Relaxed structures: YInO3/Y0.5Bi0.5Ga0.75Lu0.25O3 on Y0.5Bi0.5Ga0.75Lu0.25O3(001)

Each layer is strained to the substrate's lattice, and an alloy is one ordered cell. In a superlattice, the layers' middles were held while the interfaces relaxed.

Bulk YInO3, strained in its (001) plane, started from a⁻a⁻c⁺ tilts (YInO3), relaxed in r2SCAN:
{"group": "Pnma", "cell": {"a": 5.527, "b": 8.383, "c": 5.527}, "sites": [["In", "4a", 0, 0, 0], ["O", "4c", 0.0647, 0.25, 0.1412], ["O", "8d", 0.197, 0.0789, 0.6955], ["Y", "4c", 0.0586, 0.75, 0.4754]]}

Bulk YInO3, strained in its (001) plane, started from a⁻a⁻c⁻ tilts (YInO3), relaxed in r2SCAN:
{"group": "C2/c", "cell": {"a": 10.206, "b": 5.527, "c": 5.527, "beta": 122.78}, "sites": [["In", "4c", 0.25, 0.25, 0], ["O", "4e", 0, 0.3912, 0.75], ["O", "8f", 0.1632, 0.0001, 0.6631], ["Y", "4e", 0, 0.2143, 0.25]]}

Bulk Y0.5Bi0.5Ga0.75Lu0.25O3, strained in its (001) plane, started from a⁻a⁻c⁺ tilts (Y0.5Bi0.5Ga0.75Lu0.25O3), relaxed in r2SCAN:
{"group": "P-1", "cell": {"a": 5.527, "b": 5.527, "c": 7.864, "alpha": 90.91, "beta": 91.05, "gamma": 90.0}, "sites": [["Bi", "2i", 0.0116, 0.5488, 0.7571], ["Ga", "1a", 0, 0, 0], ["Ga", "1b", 0, 0, 0.5], ["Ga", "1e", 0.5, 0.5, 0], ["Lu", "1h", 0.5, 0.5, 0.5], ["O", "2i", 0.1189, 0.029, 0.2423], ["O", "2i", 0.1849, 0.2868, 0.5593], ["O", "2i", 0.2057, 0.2899, 0.9449], ["O", "2i", 0.2927, 0.8194, 0.5613], ["O", "2i", 0.3016, 0.8004, 0.9456], ["O", "2i", 0.4034, 0.5454, 0.2333], ["Y", "2i", 0.4815, 0.0501, 0.7622]]}

Bulk Y0.5Bi0.5Ga0.75Lu0.25O3, strained in its (001) plane, started from a⁻a⁻c⁻ tilts (Y0.5Bi0.5Ga0.75Lu0.25O3), relaxed in r2SCAN:
{"group": "P-1", "cell": {"a": 5.527, "b": 5.527, "c": 7.863, "alpha": 90.91, "beta": 91.03, "gamma": 90.0}, "sites": [["Bi", "2i", 0.0115, 0.549, 0.7571], ["Ga", "1a", 0, 0, 0], ["Ga", "1b", 0, 0, 0.5], ["Ga", "1e", 0.5, 0.5, 0], ["Lu", "1h", 0.5, 0.5, 0.5], ["O", "2i", 0.1189, 0.0289, 0.2422], ["O", "2i", 0.185, 0.2868, 0.5593], ["O", "2i", 0.2056, 0.29, 0.9449], ["O", "2i", 0.2926, 0.8194, 0.5612], ["O", "2i", 0.3017, 0.8004, 0.9455], ["O", "2i", 0.4034, 0.5454, 0.2333], ["Y", "2i", 0.4815, 0.0502, 0.7621]]}

A superlattice of the two layers (6 Bi, 8 Ga, 13 In, 3 Lu, 72 O and 18 Y atoms), relaxed in r2SCAN:
120
Lattice="5.527 0 0 0 5.527 0 -0.3963 -0.3446 48.8657" pbc="T T T"
O 3.827 0.947 0.341
O 4.493 3.885 0.381
O 0.67 0.149 1.867
Bi 5.472 2.449 1.883
O 2.132 3.023 1.865
Y 2.856 5.214 1.886
O 3.85 0.931 3.449
O 4.463 3.887 3.429
Lu 2.714 2.7 3.936
Ga 5.481 5.463 3.904
O 0.959 1.512 4.39
O 1.545 4.452 4.426
Bi -0.029 2.946 5.948
Y 2.56 0.183 5.996
O 3.191 2.419 6.03
O 4.766 5.265 5.957
O 1.001 1.484 7.429
O 1.531 4.305 7.434
Ga 2.619 2.638 7.862
Ga 5.383 5.402 7.862
O 3.708 0.971 8.29
O 4.238 3.792 8.295
O 2.052 2.86 9.696
Y 2.687 5.095 9.732
O 0.478 0.004 9.767
Bi 5.284 2.338 9.772
O 3.702 0.818 11.311
O 4.297 3.761 11.326
Lu 2.547 2.576 11.793
Ga 5.311 5.339 11.793
O 0.797 1.39 12.259
O 1.392 4.333 12.275
Bi 5.338 2.813 13.814
O 4.617 5.147 13.819
Y 2.407 0.056 13.854
O 3.043 2.291 13.89
O 0.851 1.36 15.291
O 1.387 4.18 15.296
Ga 2.479 2.511 15.717
Ga 5.232 5.275 15.716
O 3.556 0.84 16.136
O 4.093 3.663 16.142
O 1.914 2.726 17.549
O 0.324 -0.123 17.617
Bi 5.149 2.21 17.605
Y 2.526 4.968 17.575
O 3.545 0.686 19.143
O 4.17 3.62 19.158
Lu 2.425 2.462 19.64
Ga 5.148 5.211 19.646
O 0.638 1.286 20.101
O 1.278 4.234 20.081
Y 2.278 -0.049 21.636
Bi 5.204 2.665 21.623
O 4.444 5.009 21.62
O 3.058 2.115 21.713
O 0.74 1.32 23.074
O 1.502 4.234 23.261
In 2.375 2.414 23.823
In 5.189 5.161 23.755
O 3.538 0.778 24.432
O 4.114 3.5 24.406
Y 2.521 4.869 25.8
O 0.411 0.02 25.854
Y 5.003 2.089 25.874
O 1.6 2.775 25.853
O 3.44 0.742 27.274
O 4.04 3.52 27.266
In 2.369 2.426 27.935
In 5.131 5.183 27.927
O 0.671 1.344 28.571
O 1.274 4.09 28.599
Y 2.232 -0.019 30.009
O 3.147 2.064 30.014
Y 5.266 2.747 30.016
O 4.346 4.828 30.018
O 0.684 1.33 31.437
O 1.286 4.094 31.437
In 2.367 2.419 32.099
In 5.131 5.182 32.099
O 3.448 0.744 32.761
O 4.05 3.508 32.761
O 0.384 0.013 34.195
Y 4.995 2.095 34.195
O 1.587 2.776 34.195
Y 2.503 4.859 34.195
O 3.448 0.744 35.629
O 4.05 3.508 35.629
In 2.367 2.419 36.291
In 5.131 5.182 36.291
O 0.684 1.33 36.953
O 1.286 4.094 36.953
Y 2.231 -0.021 38.387
O 3.148 2.061 38.387
Y -0.26 2.743 38.387
O 4.35 4.825 38.387
O 0.682 1.327 39.817
O 1.282 4.096 39.823
In 2.359 2.42 40.478
In 5.127 5.184 40.487
O 3.443 0.749 41.144
O 4.037 3.513 41.149
O 0.376 0.017 42.588
Y 4.964 2.094 42.589
O 1.56 2.779 42.571
Y 2.495 4.86 42.573
O 3.435 0.747 44.002
O 4.015 3.514 44.018
In 2.313 2.406 44.641
In 5.114 5.181 44.689
O 0.652 1.328 45.367
O 1.261 4.081 45.364
O 3.085 2.069 46.701
Y 2.218 -0.058 46.806
Y -0.311 2.744 46.808
O 4.363 4.849 46.799
O 1.158 4.095 48.23
O 0.584 1.238 48.253
In 2.371 2.396 48.697
Ga 5.097 5.163 48.756
